Relaxed structures: Fm-3m Co2MnSi(111) on P-3m1 MgBr2(0001)

1 cell of Co2MnSi(111) on 1 of MgBr2(0001), with [1-10] along [11-20]; the film is strained by −3.0% and −3.0% in the plane and +3.3% along its normal. The learned potential PET-MAD placed the film on the substrate, for up to three pairs of terminations. DFT then relaxed up to 6 Å on each side of the interface, with the rest of the substrate held and the rest of the film rigid, and the same atoms of each slab alone.

The interface (6 Br, 8 Co, 3 Mg, 4 Mn and 4 Si atoms), relaxed in r2SCAN+rVV10:
25
Lattice="3.8236 0 0 -1.9118 3.3114 0 0 0 44.8" pbc="T T F"
Br 1.914 1.105 7.255
Mg 0 0.002 8.758
Br 0.003 2.209 10.252
Br 1.912 1.104 13.512
Mg 0 0 15.01
Br 0 2.208 16.507
Br 1.925 1.095 19.729
Mg -1.898 3.302 21.227
Br 0.014 2.198 22.728
Mn 0.026 2.173 25.611
Co 1.938 1.069 26.63
Si -1.886 3.277 27.433
Co 0.024 2.174 28.193
Mn 1.937 1.07 29.049
Co -1.887 3.277 29.887
Si 0.026 2.173 30.681
Co 1.938 1.069 31.488
Mn -1.886 3.277 32.319
Co 0.026 2.173 33.15
Si 1.938 1.069 33.98
Co -1.886 3.277 34.811
Mn 0.026 2.173 35.642
Co 1.938 1.069 36.472
Si -1.886 3.277 37.303
Co 0.026 2.173 38.134

The strained slab of Fm-3m Co2MnSi(111) alone (8 Co, 4 Mn and 4 Si atoms), relaxed in r2SCAN+rVV10:
16
Lattice="3.8236 0 0 -1.9118 3.3114 0 0 0 25.6" pbc="T T F"
Mn 0.048 2.145 6.502
Co 1.958 1.041 7.539
Si -1.865 3.249 8.33
Co 0.045 2.146 9.09
Mn 1.957 1.042 9.951
Co -1.867 3.25 10.785
Si 0.046 2.145 11.58
Co 1.958 1.042 12.385
Mn -1.866 3.249 13.215
Co 0.046 2.145 14.046
Si 1.958 1.042 14.877
Co -1.866 3.249 15.707
Mn 0.046 2.145 16.538
Co 1.958 1.042 17.369
Si -1.866 3.249 18.199
Co 0.046 2.145 19.03

The interface (6 Br, 8 Co, 3 Mg, 4 Mn and 4 Si atoms), relaxed in r2SCAN+rVV10:
25
Lattice="3.8236 0 0 -1.9118 3.3114 0 0 0 44.8" pbc="T T F"
Br 1.914 1.105 7.215
Mg 0 0.002 8.718
Br 0.003 2.209 10.213
Br 1.912 1.104 13.473
Mg 0 0 14.97
Br 0 2.208 16.468
Br 1.909 1.083 19.65
Mg 1.91 3.288 21.142
Br -0.002 2.182 22.652
Co 0.011 2.124 25.271
Mn 1.922 1.02 26.128
Co 1.922 3.228 26.94
Si 0.01 2.124 27.695
Co 1.922 1.02 28.561
Mn 1.922 3.227 29.371
Co 0.01 2.123 30.196
Si 1.922 1.019 30.986
Co 1.922 3.227 31.817
Mn 0.01 2.123 32.648
Co 1.922 1.019 33.478
Si 1.922 3.227 34.309
Co 0.01 2.123 35.14
Mn 1.922 1.019 35.971
Co 1.922 3.227 36.801
Si 0.01 2.123 37.632

The strained slab of Fm-3m Co2MnSi(111) alone (8 Co, 4 Mn and 4 Si atoms), relaxed in r2SCAN+rVV10:
16
Lattice="3.8236 0 0 -1.9118 3.3114 0 0 0 25.6" pbc="T T F"
Co 0.01 2.118 6.702
Mn 1.921 1.015 7.53
Co 1.921 3.222 8.335
Si 0.009 2.118 9.111
Co 1.921 1.014 9.96
Mn 1.921 3.222 10.766
Co 0.009 2.118 11.597
Si 1.921 1.014 12.385
Co 1.921 3.222 13.215
Mn 0.01 2.118 14.046
Co 1.921 1.014 14.877
Si 1.921 3.222 15.707
Co 0.01 2.118 16.538
Mn 1.921 1.014 17.369
Co 1.921 3.222 18.199
Si 0.01 2.118 19.03

The interface (6 Br, 8 Co, 3 Mg, 4 Mn and 4 Si atoms), relaxed in r2SCAN+rVV10:
25
Lattice="3.8236 0 0 -1.9118 3.3114 0 0 0 44.8" pbc="T T F"
Br 1.914 1.105 6.803
Mg 0 0.002 8.306
Br 0.003 2.209 9.801
Br 1.912 1.104 13.06
Mg 0 0 14.558
Br 0 2.208 16.055
Br 1.713 1.183 19.384
Mg 3.618 0.083 20.887
Br -0.209 2.292 22.391
Si 1.288 1.407 25.744
Co 3.198 0.304 26.43
Mn -0.626 2.511 27.058
Co 1.286 1.407 28.059
Si 3.197 0.304 28.822
Co -0.629 2.513 29.603
Mn 1.282 1.409 30.471
Co 3.194 0.306 31.265
Si -0.63 2.513 32.096
Co 1.282 1.409 32.926
Mn 3.194 0.306 33.757
Co -0.63 2.513 34.588
Si 1.282 1.409 35.419
Co 3.194 0.306 36.249
Mn -0.63 2.513 37.08
Co 1.282 1.409 37.911

The strained slab of Fm-3m Co2MnSi(111) alone (8 Co, 4 Mn and 4 Si atoms), relaxed in r2SCAN+rVV10:
16
Lattice="3.8236 0 0 -1.9118 3.3114 0 0 0 25.6" pbc="T T F"
Si 1.234 1.435 6.864
Co 3.145 0.332 7.551
Mn -0.678 2.539 8.178
Co 1.235 1.435 9.179
Si 3.146 0.331 9.942
Co -0.679 2.54 10.725
Mn 1.233 1.436 11.59
Co 3.145 0.332 12.385
Si -0.678 2.539 13.215
Co 1.234 1.435 14.046
Mn 3.145 0.332 14.877
Co -0.678 2.539 15.707
Si 1.234 1.435 16.538
Co 3.145 0.332 17.369
Mn -0.678 2.539 18.199
Co 1.234 1.435 19.03
